Relaxed surfaces of GeAlLaSrO6 (F-43m)

Miller indices refer to the conventional cell with roughly a = 7.6 Å. A slab's termination, or an adsorbate's site, needn't be the most stable one. Unless it was free, the lattice is the bulk crystal's, which may come from another functional.

A (211) slab (7 Al, 7 Ge, 7 La, 42 O and 7 Sr atoms), relaxed in r2SCAN with the first 26 atoms held:
70
Lattice="5.3706 0 0 0 13.1553 0 0 0 26.4981" pbc="T T F"
Al 2.685 2.193 11.699
O 0 5.477 11.704
La 2.685 5.481 11.699
Ge 2.685 8.77 11.699
O 0 12.063 11.693
Sr 2.685 12.059 11.699
O 1.338 3.293 12.477
O 4.033 3.293 12.477
O 1.347 9.863 12.471
O 4.023 9.863 12.471
La 0 1.096 13.249
Ge 0 4.385 13.249
Sr 0 7.674 13.249
O 2.685 7.678 13.244
Al 0 10.963 13.249
O 2.685 1.092 13.255
O 1.338 5.477 14.021
O 4.033 5.477 14.021
O 1.347 12.063 14.027
O 4.023 12.063 14.027
Ge 2.685 0 14.799
O 0 3.293 14.794
Sr 2.685 3.289 14.799
Al 2.685 6.578 14.799
O 0 9.863 14.805
La 2.685 9.867 14.799
O 2.701 3.316 7.508
O 2.674 10.025 7.469
Sr 2.673 7.899 8.301
La 2.815 1.177 8.641
O 5.217 1.232 8.684
Ge 2.692 4.469 8.757
O 0.01 7.971 8.754
Al 2.687 11.04 8.786
O 1.333 5.447 9.275
O 4.026 5.479 9.275
O 4.056 12.032 9.32
O 1.396 12.153 9.282
Al 0.003 6.666 10.019
Ge 0.011 0.013 10.064
O 2.709 3.276 10.147
La 5.364 9.755 10.131
Sr 0.014 3.283 10.193
O 2.657 9.841 10.151
O 1.344 1.123 10.888
O 3.992 1.076 10.936
O 1.38 7.624 10.958
O 4.01 7.653 10.955
O 1.389 1.125 15.545
O 4.043 1.057 15.578
O 1.342 7.666 15.557
O 3.996 7.713 15.554
La 0.003 5.564 16.273
O 2.656 12.046 16.33
Sr 5.345 12.059 16.34
O 2.734 5.513 16.368
Ge 5.366 8.725 16.449
Al 5.354 2.117 16.473
O 3.962 3.211 17.237
O 1.246 3.42 17.197
O 1.361 9.811 17.184
O 4.023 9.851 17.193
Ge 2.675 4.298 17.742
O 5.357 7.421 17.748
Al 2.675 10.861 17.701
O 0.207 0.925 17.838
La 2.478 0.865 18.024
Sr 2.695 7.559 18.032
O 2.645 12.023 18.938
O 2.708 5.314 19.078

A (110) slab (4 Al, 4 Ge, 4 La, 24 O and 4 Sr atoms), relaxed in r2SCAN:
40
Lattice="5.3706 0 0 0 7.5952 0 0 0 26.3909" pbc="T T F"
O 4.127 3.909 8.066
O 4.233 7.454 8.145
Sr 5.318 1.885 8.909
O 2.407 5.694 9.129
La 5.282 5.729 9.093
O 2.687 1.896 9.151
Ge 2.82 3.804 9.263
Al 2.851 7.586 9.273
O 1.235 0.102 10.318
O 1.243 3.688 10.269
O 3.916 3.876 10.708
O 3.907 7.52 10.738
Ge 0.027 0 11.835
La 2.66 1.895 11.823
O 5.259 1.892 11.841
Al 0.024 3.801 11.834
O 0.111 5.705 11.835
Sr 2.672 5.698 11.923
O 1.46 0.088 13.045
O 1.474 3.712 13.04
O 4.146 3.885 13.345
O 4.16 7.51 13.351
Sr 5.358 1.901 14.468
O 2.573 5.69 14.55
Al 2.71 0.003 14.557
O 2.797 1.908 14.556
Ge 2.712 3.798 14.556
La 5.345 5.693 14.568
O 1.231 0.079 15.683
O 1.222 3.723 15.653
O 3.921 3.9 16.072
O 3.929 7.485 16.121
Ge 0.135 0.007 17.128
Al 0.165 3.788 17.118
O 0.002 5.694 17.24
La 2.597 1.931 17.298
O 5.092 1.896 17.261
Sr 2.633 5.683 17.482
O 1.547 3.657 18.246
O 1.442 0.112 18.325

A (211) slab (7 Al, 7 Ge, 7 La, 42 O and 7 Sr atoms), relaxed in r2SCAN with the first 30 atoms held:
70
Lattice="5.3706 0 0 0 13.1553 0 0 0 25.7257" pbc="T T F"
O 0 1.092 10.932
La 2.685 1.096 10.926
Ge 2.685 4.385 10.926
O 0 7.678 10.921
Sr 2.685 7.674 10.926
Al 2.685 10.963 10.926
O 1.347 5.477 11.699
O 4.023 5.477 11.699
O 1.338 12.063 11.704
O 4.033 12.063 11.704
Ge 0 0 12.477
Sr 0 3.289 12.477
O 2.685 3.293 12.471
Al 0 6.578 12.477
La 0 9.867 12.477
O 2.685 9.863 12.482
O 1.338 1.092 13.249
O 4.033 1.092 13.249
O 1.347 7.678 13.255
O 4.023 7.678 13.255
Al 2.685 2.193 14.027
O 0 5.477 14.033
La 2.685 5.481 14.027
Ge 2.685 8.77 14.027
O 0 12.063 14.021
Sr 2.685 12.059 14.027
O 1.338 3.293 14.805
O 4.033 3.293 14.805
O 1.347 9.863 14.799
O 4.023 9.863 14.799
Ge 2.685 0.088 7.784
Sr 2.685 3.269 7.854
O 0 10.018 7.893
O 0 3.583 7.967
Al 2.685 6.693 7.963
La 2.685 9.88 7.999
O 1.353 7.718 8.496
O 4.017 7.718 8.496
O 1.375 1.11 8.57
O 3.996 1.11 8.57
O 2.685 5.426 9.213
O 2.685 11.961 9.229
Al 0 2.223 9.258
Ge 0 8.8 9.302
La 0 5.343 9.448
Sr 0 12.11 9.453
O 1.377 3.304 10.13
O 3.993 3.304 10.13
O 1.383 9.843 10.1
O 3.987 9.843 10.1
O 2.685 1.08 15.513
O 2.685 7.722 15.551
Ge 0 4.385 15.67
Sr 0 7.701 15.712
Al 0 10.95 15.713
La 0 1.215 15.864
O 1.381 5.517 16.312
O 3.99 5.517 16.312
O 1.418 11.971 16.421
O 3.953 11.971 16.421
Al 2.685 6.538 16.91
Ge 2.685 0.017 17.005
O 0 3.269 17.059
O 0 9.74 17.059
La 2.685 9.801 17.131
Sr 2.685 3.18 17.313
O 1.484 0.994 17.905
O 3.887 0.994 17.905
O 1.923 7.671 18.128
O 3.448 7.671 18.128

A (100) slab (3 Al, 3 Ge, 3 La, 18 O and 3 Sr atoms), relaxed in r2SCAN with the first 10 atoms held:
30
Lattice="5.3706 0 0 0 5.3706 0 0 0 25.1408" pbc="T T F"
O 0 0 11.631
La 2.685 0 11.624
Sr 0 2.685 11.624
O 2.685 2.685 11.618
Ge 0 0 13.523
O 1.338 1.338 13.523
O 4.033 1.338 13.523
Al 2.685 2.685 13.523
O 1.338 4.033 13.523
O 4.033 4.033 13.523
O 0 0 7.755
O 2.685 2.685 7.776
Sr 2.685 0 7.892
La 0 2.685 8.015
Al 0 0 9.722
O 1.338 1.356 9.665
O 4.032 1.356 9.665
Ge 2.685 2.685 9.733
O 1.338 4.015 9.665
O 4.032 4.015 9.665
O 0 0 15.402
O 2.685 2.685 15.394
Sr 2.685 0 15.556
La 0 2.685 15.61
Ge 2.685 2.685 17.245
Al 0 0 17.264
O 1.334 1.373 17.303
O 4.037 1.373 17.303
O 1.334 3.998 17.303
O 4.037 3.998 17.303

A (210) slab (7 Al, 7 Ge, 7 La, 42 O and 7 Sr atoms), relaxed in r2SCAN with the first 30 atoms held:
70
Lattice="7.5952 0 0 -3.7976 8.4917 0 0 0 28.3685" pbc="T T F"
La 1.899 0.849 12.06
Sr 5.696 0.849 12.06
O 0 5.101 12.063
O 3.798 5.089 12.057
O 0 2.544 12.915
O 3.798 2.551 12.903
O -1.892 6.793 12.909
Ge 0 6.793 12.909
O 1.892 6.793 12.909
Al 3.798 6.793 12.909
O 0 0.006 13.761
La -1.899 4.246 13.758
Sr 1.899 4.246 13.758
O 0 8.486 13.755
Ge 0 1.698 14.607
O 1.892 1.698 14.607
Al 3.798 1.698 14.607
O 5.703 1.698 14.607
O 0 5.947 14.601
O 3.798 5.941 14.613
O 0 3.391 15.453
O 3.798 3.403 15.46
Sr -1.899 7.643 15.456
La 1.899 7.643 15.456
O 3.798 0.846 16.312
O 0 0.852 16.3
O -1.906 5.095 16.306
Al 0 5.095 16.306
O 1.906 5.095 16.306
Ge 3.798 5.095 16.306
O 0.039 1.384 7.662
Sr 1.858 2.788 8.741
O 3.815 6.959 8.669
La 5.891 2.515 8.844
Ge 0.326 0.149 8.898
O 5.356 0.041 9.039
O 2.163 0.079 9.034
O -0.075 4.122 9.436
O 3.811 4.225 9.515
Al 3.775 0.137 9.675
O 0.071 1.464 10.225
O 3.775 1.753 10.335
Sr -1.931 5.927 10.309
La 2.239 6.216 10.268
O -0.027 7.585 11.096
O 1.885 3.333 11.177
O 5.724 3.318 11.18
Ge 3.782 3.434 11.221
Al 0.04 3.51 11.248
O 3.823 7.572 11.246
O 0.058 6.837 17.028
La 2.009 2.431 17.154
Sr 5.646 2.465 17.207
O 3.796 6.76 17.281
Al 0.006 0.061 17.889
O 3.773 4.094 17.884
O 0.014 4.266 18.024
O 1.94 8.42 17.986
O -1.93 8.452 17.995
Ge 0.006 8.427 18.223
O 0.029 1.637 18.787
O 3.792 1.773 18.899
Sr 1.898 6.005 18.96
La -1.852 5.872 19.061
Ge 0.11 3.207 19.529
Al 3.579 3.481 19.597
O -0.075 7.323 19.628
O 1.803 3.491 19.848
O 3.955 5.082 20.222
O -1.288 3.775 20.299
